Relaxed structures from a DFT study of the aqueous equilibrium [Y(H2O)8]³⁺ + C3H2O4²⁻ ⇌ [Y(C3H2O4)(H2O)5]⁺ + 3 H2O; ligand, in any protonation state: malonate

They can include metastable forms and fragments. Learned potentials proposed many of the starting structures.

A dissolved species (3 C, 16 H, 11 O and 1 Y atoms, charge +1, singlet), relaxed in B3LYP-D4 in a continuum of water:
31
pbc="F F F"
Y -0.8 -0.435 -0.143
O 1.44 -0.502 0.372
C 2.451 -0.097 -0.299
O 2.735 -0.53 -1.44
C 3.335 0.96 0.347
C 2.568 1.895 1.285
O 1.539 2.487 0.801
O 2.97 2.05 2.457
H 3.816 1.554 -0.444
H 4.13 0.439 0.903
O -2.987 -0.371 0.936
O 0.011 1.594 -1.153
O 0.29 -1.41 -2.044
O -0.772 1.285 1.542
O -2.28 0.197 -1.948
O -1.995 -2.466 -0.688
O -0.523 -1.822 1.811
H -3.753 -0.617 0.392
H -3.23 0.467 1.362
H 0.698 2.011 -0.553
H 0.42 1.505 -2.027
H -0.021 -1.168 -2.93
H 1.258 -1.173 -1.996
H -0.827 0.983 2.462
H 0.06 1.82 1.473
H -2.391 1.147 -2.114
H -3.174 -0.181 -1.963
H -1.501 -3.104 -1.227
H -2.379 -2.978 0.041
H -1.296 -1.954 2.382
H 0.208 -1.584 2.403

A dissolved species (3 C, 18 H, 12 O and 1 Y atoms, charge +1, singlet), relaxed in B3LYP-D4 in a continuum of water:
34
pbc="F F F"
Y 0.408 0.738 0.195
O 0.235 -1.247 -0.966
C 0.103 -2.468 -0.621
O 0.756 -2.996 0.315
C -0.939 -3.281 -1.36
C -2.386 -2.966 -0.922
O -2.631 -1.841 -0.374
O -3.251 -3.835 -1.16
H -0.886 -3.043 -2.435
H -0.759 -4.357 -1.235
O 0.367 1.473 2.572
O 0.596 1.863 -1.956
O 2.656 0.362 -0.885
O 1.782 -0.831 1.457
O -0.943 2.761 0.514
O 2.057 2.5 0.652
O -1.718 0.635 -1.132
O -1.238 -0.503 1.506
H -2.411 1.227 -0.802
H 2.593 0.089 -1.814
H 1.205 1.862 2.87
H 1.157 2.65 -2.032
H 1.497 -1.733 1.123
H -1.783 -1.07 0.899
H -0.984 3.388 -0.225
H 2.787 2.448 0.014
H 0.135 0.812 3.243
H 1.64 -0.841 2.415
H -1.873 0.043 1.995
H 1.752 3.42 0.64
H -2.071 -0.28 -1.004
H -0.708 3.286 1.295
H -0.258 2.1 -2.35
H 3.113 -0.365 -0.434

A dissolved species (3 C, 12 H, 9 O and 1 Y atoms, charge +1, singlet), relaxed in B3LYP-D4 in a continuum of water:
25
pbc="F F F"
Y -0.487 -0.337 0.16
O 0.897 0.876 1.452
C 1.988 1.526 1.255
O 2.639 2.056 2.171
C 2.475 1.673 -0.187
C 2.492 0.387 -1.013
O 1.418 -0.319 -1.033
O 3.517 0.087 -1.648
H 3.466 2.139 -0.199
H 1.765 2.358 -0.686
O -0.008 -2.665 0.186
O -1.089 -0.852 2.416
O -2.859 -0.769 0.136
O -1.159 -0.715 -2.124
O -1.259 1.862 -0.318
H 0.4 -3.064 -0.599
H -0.672 -3.301 0.497
H -0.406 -0.756 3.099
H -1.592 -1.65 2.644
H -3.346 -0.899 0.964
H -3.258 -1.375 -0.508
H -0.488 -0.495 -2.791
H -1.996 -0.36 -2.462
H -1.846 2.025 -1.074
H -0.593 2.569 -0.338

A dissolved species (3 C, 16 H, 11 O and 1 Y atoms, charge +1, singlet), relaxed in B3LYP-D4 in a continuum of water:
31
pbc="F F F"
Y -0.921 -0.289 -0.171
O 1.287 -0.824 0.158
C 2.346 -0.413 -0.432
O 2.472 -0.392 -1.68
C 3.465 0.093 0.453
C 3.159 1.414 1.188
O 2.032 1.984 1.009
O 4.058 1.859 1.933
H 4.386 0.235 -0.13
H 3.674 -0.66 1.229
O -2.935 -0.022 1.162
O 0.097 1.789 -0.794
O -0.06 -0.869 -2.332
O -0.382 0.974 1.833
O -2.418 0.872 -1.685
O -2.475 -1.952 -0.985
O -0.826 -2.095 1.431
H -3.788 -0.088 0.703
H -2.998 0.769 1.72
H 0.922 1.924 -0.248
H 0.365 1.86 -1.723
H -0.391 -0.376 -3.099
H 0.927 -0.711 -2.283
H -0.404 0.458 2.654
H 0.54 1.322 1.752
H -3.353 0.612 -1.668
H -2.415 1.842 -1.645
H -2.341 -2.245 -1.9
H -2.559 -2.765 -0.46
H -1.497 -2.112 2.132
H 0.03 -2.196 1.878

A dissolved species with 12 outer waters (3 C, 40 H, 23 O and 1 Y atoms, charge +1, singlet), relaxed in B3LYP-D4 in a continuum of water:
67
pbc="F F F"
Y -0.258 -0.52 -0.127
O 2.016 -0.714 0.209
C 3.027 -0.498 -0.529
O 3.27 -1.159 -1.569
C 3.966 0.625 -0.096
C 3.184 1.671 0.694
O 2.406 2.43 0.039
O 3.292 1.7 1.952
H 4.428 1.074 -0.986
H 4.757 0.178 0.524
O -2.37 0.15 0.972
O 0.605 1.205 -1.618
O 0.652 -1.902 -1.933
O 0.031 1.541 1.025
O -1.908 -0.173 -1.938
O -1.531 -2.555 0.061
O 0.163 -1.274 2.098
H -3.142 -0.268 0.538
H -2.534 1.129 0.956
H 1.357 1.703 -1.222
H 0.835 1.061 -2.58
H 0.286 -1.72 -2.832
H 1.629 -1.749 -1.969
H 0.104 1.574 1.997
H 0.82 2.048 0.721
H -2.071 0.807 -1.96
H -2.766 -0.586 -1.69
H -1.144 -3.331 -0.417
H -1.793 -2.888 0.962
H -0.553 -1.152 2.758
H 1.01 -1.007 2.537
O -2.735 2.841 0.906
H -2.138 3.316 1.54
H -3.624 3.19 1.064
O -2.199 -0.9 3.477
H -2.414 -0.374 2.669
H -2.44 -0.361 4.244
O -2.343 -3.449 2.481
H -2.415 -2.607 2.986
H -3.249 -3.788 2.42
O -1.092 4.135 2.686
H -0.289 3.623 2.933
H -0.755 4.968 2.323
O -0.276 -4.44 -1.45
H 0.341 -4.999 -0.955
H 0.246 -3.646 -1.711
O 1.093 2.533 3.402
H 1.926 2.321 2.909
H 1.225 2.205 4.304
O 1.204 0.881 -4.202
H 0.618 0.124 -4.409
H 2.126 0.527 -4.206
O 3.822 0.046 -3.954
H 4.14 -0.637 -4.563
H 3.738 -0.407 -3.08
O -3.948 -1.479 -0.677
H -3.26 -2.15 -0.472
H -4.76 -1.958 -0.898
O 2.535 -0.622 3.281
H 2.882 0.182 2.828
H 2.451 -0.368 4.212
O -0.7 -1.148 -4.175
H -1.21 -1.75 -4.737
H -1.326 -0.785 -3.502
O -1.866 2.539 -1.754
H -0.914 2.317 -1.666
H -2.166 2.72 -0.835

A dissolved species with 12 outer waters (3 C, 36 H, 21 O and 1 Y atoms, charge +1, singlet), relaxed in B3LYP-D4 in a continuum of water:
61
pbc="F F F"
Y 0.004 -0.374 0.016
O 1.382 0.988 1.191
C 2.39 1.728 0.993
O 2.77 2.584 1.833
C 3.172 1.625 -0.312
C 3.025 0.352 -1.131
O 1.845 -0.116 -1.32
O 4.041 -0.159 -1.641
H 4.232 1.828 -0.116
H 2.8 2.45 -0.948
O 0.437 -2.652 -0.351
O 0.28 -1.354 2.172
O -2.241 -0.819 0.73
O -1.05 -0.683 -2.134
O -0.907 1.774 -0.394
H 0.627 -3.03 -1.254
H -0.228 -3.218 0.098
H 0.126 -0.768 2.957
H -0.263 -2.153 2.303
H -2.453 -0.265 1.536
H -3.026 -0.771 0.131
H -0.403 -0.647 -2.886
H -1.719 0.023 -2.309
H -1.723 1.765 -0.941
H -1.1 2.308 0.418
O -1.418 3.078 1.932
H -1.779 3.977 1.924
H -0.64 3.098 2.545
O -1.553 -3.426 1.385
H -2.224 -4.111 1.515
H -2.035 -2.597 1.168
O 3.611 -2.501 -3.007
H 3.739 -1.638 -2.534
H 3.876 -2.327 -3.922
O 0.979 -0.419 -3.9
H 1.493 -0.377 -3.061
H 1.31 -1.207 -4.357
O 4.972 4.181 1.423
H 4.181 3.608 1.572
H 5.012 4.753 2.203
O -0.216 0.341 4.22
H -0.021 0.082 5.133
H 0.19 1.235 4.091
O -2.637 0.741 2.867
H -2.366 1.623 2.526
H -1.896 0.505 3.467
O 1.12 -3.596 -2.75
H 0.545 -3.216 -3.432
H 2.007 -3.174 -2.894
O 0.739 2.828 3.599
H 1.543 2.769 3.014
H 0.939 3.493 4.275
O -2.994 1.24 -2.1
H -3.386 1.711 -2.85
H -3.672 0.6 -1.777
O -4.323 -0.878 -1.043
H -5.224 -1.094 -0.76
H -3.971 -1.671 -1.522
O -2.823 -2.823 -2.209
H -2.097 -2.157 -2.253
H -3.001 -3.064 -3.131

A dissolved species with 12 outer waters (3 C, 42 H, 24 O and 1 Y atoms, charge +1, singlet), relaxed in B3LYP-D4 in a continuum of water:
70
pbc="F F F"
Y 0.835 0.636 -0.525
O 0.537 -1.106 -1.997
C 0.419 -2.369 -1.962
O 1.251 -3.131 -1.402
C -0.828 -2.973 -2.601
C -1.989 -2.878 -1.601
O -2.47 -1.714 -1.39
O -2.369 -3.917 -1.019
H -1.085 -2.391 -3.496
H -0.648 -4.021 -2.861
O 0.819 1.003 1.938
O 1.142 1.788 -2.597
O 3.189 0.286 -1.266
O 1.9 -1.338 0.622
O -0.286 2.837 -0.096
O 2.372 2.615 0.022
O -1.435 0.831 -1.718
O -0.891 -0.657 0.603
H -2.125 1.221 -1.12
H 3.359 -0.586 -1.708
H 1.626 1.445 2.289
H 1.948 2.306 -2.772
H 1.805 -2.1 0.006
H -1.562 -1.047 0.005
H -0.812 3.184 -0.832
H 2.953 2.855 -0.736
H 0.759 0.15 2.44
H 1.439 -1.582 1.458
H -1.366 -0.362 1.392
H 1.681 3.3 0.06
H -1.738 -0.098 -1.849
H -0.882 2.82 0.683
H 0.408 2.154 -3.146
H 3.737 0.242 -0.445
O 0.706 -1.475 3.064
H -0.227 -1.801 3.216
H 1.211 -1.692 3.861
O -3.339 0.022 2.953
H -3.715 -0.258 2.094
H -2.799 0.816 2.751
O -4.32 -0.873 0.397
H -3.737 -1.266 -0.307
H -5.233 -1.007 0.101
O 3.773 2.701 -2.335
H 4.639 3.009 -2.64
H 3.862 1.744 -2.121
O 3.735 -2.191 -2.231
H 3.765 -2.303 -3.193
H 2.899 -2.627 -1.948
O -3.383 -3.456 1.501
H -3.865 -2.622 1.349
H -3.022 -3.666 0.605
O -1.825 -2.227 3.464
H -2.234 -2.786 2.762
H -2.324 -1.379 3.378
O 3.297 2.076 2.494
H 3.148 2.505 1.619
H 3.585 2.772 3.102
O -1.635 2.202 2.253
H -0.741 1.784 2.326
H -1.663 2.895 2.931
O -1.163 2.397 -3.912
H -1.465 1.829 -3.161
H -1.561 3.266 -3.752
O 4.371 -0.201 1.203
H 4.126 0.562 1.766
H 3.556 -0.748 1.171
O -3.391 1.753 -0.047
H -2.907 1.958 0.774
H -3.817 0.884 0.128

A dissolved species with 12 outer waters (3 C, 42 H, 24 O and 1 Y atoms, charge +1, singlet), relaxed in B3LYP-D4 in a continuum of water:
70
pbc="F F F"
Y 0.294 -0.559 -0.513
O -0.012 1.686 -0.096
C 0.667 2.604 0.457
O 1.823 2.936 0.097
C 0.005 3.313 1.636
C -0.952 2.357 2.338
O -2.189 2.486 2.154
O -0.434 1.435 3.053
H 0.777 3.671 2.329
H -0.544 4.181 1.242
O 2.432 0.521 -1.113
O 1.521 -2.452 0.53
O -2.113 -0.019 -0.895
O -0.129 0.376 -2.735
O -0.942 -1.088 1.546
O 1.616 -1.924 -2.134
O -1.047 -2.511 -1.143
O 1.545 -0.027 1.637
H 3.157 0.005 -0.684
H 2.421 1.425 -0.716
H 1.414 -2.378 1.491
H 1.229 -3.359 0.277
H -2.389 0.916 -0.767
H -2.73 -0.533 -0.335
H -0.651 1.221 -2.727
H 0.696 0.589 -3.235
H -1.893 -1.31 1.412
H -0.951 -0.336 2.168
H 1.569 -1.81 -3.112
H 1.52 -2.877 -2.001
H -0.588 -3.369 -1.011
H -1.228 -2.445 -2.108
H 2.378 0.493 1.64
H 0.959 0.473 2.24
O 2.327 0.8 -3.893
H 2.599 0.634 -2.963
H 2.282 -0.078 -4.318
O 4.072 -1.295 0.117
H 4.625 -1.792 -0.505
H 3.275 -1.852 0.251
O -3.924 0.546 3.012
H -3.336 1.268 2.673
H -3.395 0.197 3.763
O -3.615 -1.287 1.073
H -3.845 -0.648 1.803
H -4.169 -2.072 1.194
O -1.219 -1.832 -3.872
H -2.06 -1.701 -4.336
H -0.958 -0.941 -3.527
O 1.951 2.155 4.329
H 1.09 1.887 3.931
H 2.127 1.491 5.013
O 1.382 -1.738 -4.882
H 1.726 -2.53 -5.324
H 0.413 -1.88 -4.79
O 0.459 -4.766 -0.47
H 0.963 -5.268 -1.131
H 0.068 -5.434 0.116
O 3.579 1.861 2.062
H 3.112 2.419 1.409
H 3.09 2.016 2.903
O -1.423 2.759 -2.745
H -2.028 2.873 -3.493
H -1.993 2.804 -1.943
O -1.906 0.017 4.903
H -1.522 -0.873 4.91
H -1.356 0.525 4.257
O -2.975 2.61 -0.457
H -2.715 2.691 0.494
H -3.935 2.74 -0.485
